Relaxed crystal structures

Rb2ZnBe2Te4 (Ibam), relaxed in r2SCAN+rVV10:
{"group": "Ibam", "cell": {"a": 6, "b": 12.226, "c": 14.651}, "sites": [["Rb", "8j", 0.2404, 0.1191, 0], ["Zn", "4b", 0.5, 0, 0.25], ["Be", "8g", 0, 0.2393, 0.25], ["Te", "16k", 0.2396, 0.3621, 0.1517]]}

Cs2ZnBe2Te4 (Ibam), relaxed in r2SCAN+rVV10:
{"group": "Ibam", "cell": {"a": 6.093, "b": 12.416, "c": 15.04}, "sites": [["Cs", "8j", 0.2388, 0.1165, 0], ["Zn", "4b", 0.5, 0, 0.25], ["Be", "8g", 0, 0.2386, 0.25], ["Te", "16k", 0.2365, 0.361, 0.1563]]}

CsKZnBe2Te4 (C2/m), relaxed in r2SCAN+rVV10:
{"group": "I2/m", "cell": {"a": 12.256, "b": 14.723, "c": 6.025, "beta": 90.54}, "sites": [["Cs", "4i", 0.1163, 0, 0.2377], ["K", "4i", 0.3785, 0, 0.7414], ["Zn", "4h", 0, 0.249, 0.5], ["Be", "8j", 0.2388, 0.25, 0.0042], ["Te", "8j", 0.3659, 0.1525, 0.2413], ["Te", "8j", 0.1425, 0.1527, 0.7361]]}

K2CuZnAlTe4 (I222), relaxed in r2SCAN+rVV10:
{"group": "I222", "cell": {"a": 5.881, "b": 12.403, "c": 14.756}, "sites": [["K", "8k", -0.2364, 0.1273, 0.2452], ["Al", "2b", 0.5, 0, 0], ["Al", "2d", 0, 0.5, 0], ["Cu", "4g", 0, 0.2458, 0], ["Zn", "4h", 0, 0.7677, 0.5], ["Te", "8k", 0.236, 0.3789, 0.8898], ["Te", "8k", 0.7376, 0.128, 0.8951]]}

Rb2CuZnAlTe4 (I222), relaxed in r2SCAN+rVV10:
{"group": "I222", "cell": {"a": 6.05, "b": 12.399, "c": 14.984}, "sites": [["Rb", "8k", -0.2337, 0.1264, 0.245], ["Al", "2b", 0.5, 0, 0], ["Al", "2d", 0, 0.5, 0], ["Cu", "4g", 0, 0.2452, 0], ["Zn", "4h", 0, 0.7694, 0.5], ["Te", "8k", 0.234, 0.3784, 0.8931], ["Te", "8k", 0.7349, 0.1293, 0.8987]]}

K2Zn3Te4 (Ibam), relaxed in r2SCAN+rVV10:
{"group": "Ibam", "cell": {"a": 6.212, "b": 12.176, "c": 14.688}, "sites": [["K", "8j", 0.235, 0.1261, 0], ["Zn", "4b", 0.5, 0, 0.25], ["Zn", "8g", 0, 0.2323, 0.25], ["Te", "16k", 0.233, 0.3722, 0.1421]]}

K3Zn2TaTe6 (I4/mcm), relaxed in r2SCAN+rVV10:
{"group": "I4/mcm", "cell": {"a": 8.635, "c": 20.561}, "sites": [["K", "4a", 0, 0, 0.25], ["K", "8f", 0, 0, 0.0794], ["Ta", "4b", 0, 0.5, 0.25], ["Zn", "8g", 0, 0.5, 0.0774], ["Te", "8h", 0.1703, 0.6703, 0], ["Te", "16l", 0.3332, 0.8332, 0.169]]}

KBaZnAlTe4 (I222), relaxed in r2SCAN+rVV10:
{"group": "I222", "cell": {"a": 8.332, "b": 8.377, "c": 7.154}, "sites": [["K", "2a", 0, 0, 0], ["Ba", "2c", 0, 0, 0.5], ["Zn", "2d", 0, 0.5, 0], ["Al", "2b", 0.5, 0, 0], ["Te", "8k", 0.1685, 0.6689, 0.2552]]}

K2ZnBe2Te4 (Pnma), relaxed in r2SCAN+rVV10:
{"group": "Pnma", "cell": {"a": 14.488, "b": 11, "c": 6.451}, "sites": [["K", "4b", 0, 0, 0.5], ["K", "4c", 0.467, 0.25, 0.4223], ["Zn", "4c", 0.2131, 0.25, 0.1134], ["Be", "8d", 0.2612, 0.395, 0.6997], ["Te", "4c", 0.368, 0.25, 0.9006], ["Te", "4c", 0.1675, 0.25, 0.4979], ["Te", "8d", 0.1527, 0.4688, 0.9665]]}

Rb2ZnBeFeTe4 (I222), relaxed in r2SCAN+rVV10:
{"group": "I222", "cell": {"a": 6.058, "b": 12.387, "c": 14.747}, "sites": [["Rb", "8k", 0.7596, 0.1221, 0.2521], ["Zn", "2b", 0.5, 0, 0], ["Zn", "2d", 0, 0.5, 0], ["Be", "4g", 0, 0.2354, 0], ["Fe", "4h", 0, 0.7539, 0.5], ["Te", "8k", 0.2255, 0.3633, 0.8988], ["Te", "8k", 0.7549, 0.1272, 0.899]]}

Rb2ZnFe2Te4 (Ibam), relaxed in r2SCAN+rVV10:
{"group": "Ibam", "cell": {"a": 5.911, "b": 12.504, "c": 15.016}, "sites": [["Rb", "8j", 0.2447, 0.3752, 0], ["Zn", "4a", 0, 0, 0.25], ["Fe", "8g", 0, 0.2528, 0.25], ["Te", "16k", 0.2459, 0.1263, 0.146]]}

Rb2ZnBeFeTe4 (C2/c), relaxed in r2SCAN+rVV10:
{"group": "I2/a", "cell": {"a": 14.859, "b": 12.381, "c": 5.953, "beta": 89.64}, "sites": [["Rb", "8f", 0.0008, 0.1228, 0.2421], ["Zn", "4e", 0.25, 0.4991, 0], ["Be", "4e", 0.25, 0.2394, 0], ["Fe", "4e", 0.25, 0.7529, 0], ["Te", "8f", 0.1531, 0.3619, 0.2405], ["Te", "8f", 0.1446, 0.626, 0.7558]]}
